Crystal record: La2Cu3Sn6 (I4mm)

The starting structure is a guess, made by putting other elements into another crystal's structure, and relaxing or resizing it with learned potentials.

The geometry is from r2SCAN (VASP, 500 eV cutoff) under symmetry constraints. Single-point runs followed with N12 (VASP). Values from PBEsol (Quantum ESPRESSO) and the machine-learned potential PET-OMat-S follow a separate relaxation.

Computing times, on virtual CPUs of a shared Intel Xeon server
Method | k-points | One run
r2SCAN (VASP) | 8×8×8 | not given
PBEsol (Quantum ESPRESSO) | 8×8×8 | 14 min on 16 CPUs
N12 (VASP) | 8×8×8 | not given
PET-OMat-S | n/a | under 1 s on 1 CPU
One run is the wall time to compute the 11-atom cell from scratch, at fixed geometry with those k-points, plus any analysis of its bands, orbitals and charges, which differs between methods.

N12 is a nonseparable gradient functional of the Minnesota family, fitted to molecules and solids. The density of states is a broadened average over interpolated bands, and can be 20% or more from the value at the Fermi level itself.

{"space_group": "I4mm (No. 107)", "abc_angstrom": [4.506, 4.506, 26.002], "angles": [90, 90, 90], "sites": [["Cu", "2a", 0, 0, 0.4483], ["Cu", "4b", 0, 0.5, 0.0961], ["Sn", "2a", 0, 0, 0.5456], ["Sn", "2a", 0, 0, 0.1495], ["Sn", "4b", 0, 0.5, 0.396], ["Sn", "4b", 0, 0.5, 0.2858], ["La", "2a", 0, 0, 0.0003], ["La", "2a", 0, 0, 0.6883]]}

At 0 K, PET-OMat-S finds no imaginary vibration in a supercell of 44 atoms.

Property | r2SCAN | PBEsol | PET-OMat-S | N12
Formation energy (eV/atom) | −0.432 | −0.451 | −0.417 | n/a
Volume per atom (Å³) | 23.99 | 23.16 | 24.18 | n/a
Bulk modulus (GPa) | n/a | n/a | 65 | n/a
Density of states within 0.4 eV of E_F (states/eV per atom) | 0.37 | 0.39 | n/a | 0.43

It has no band gap in r2SCAN.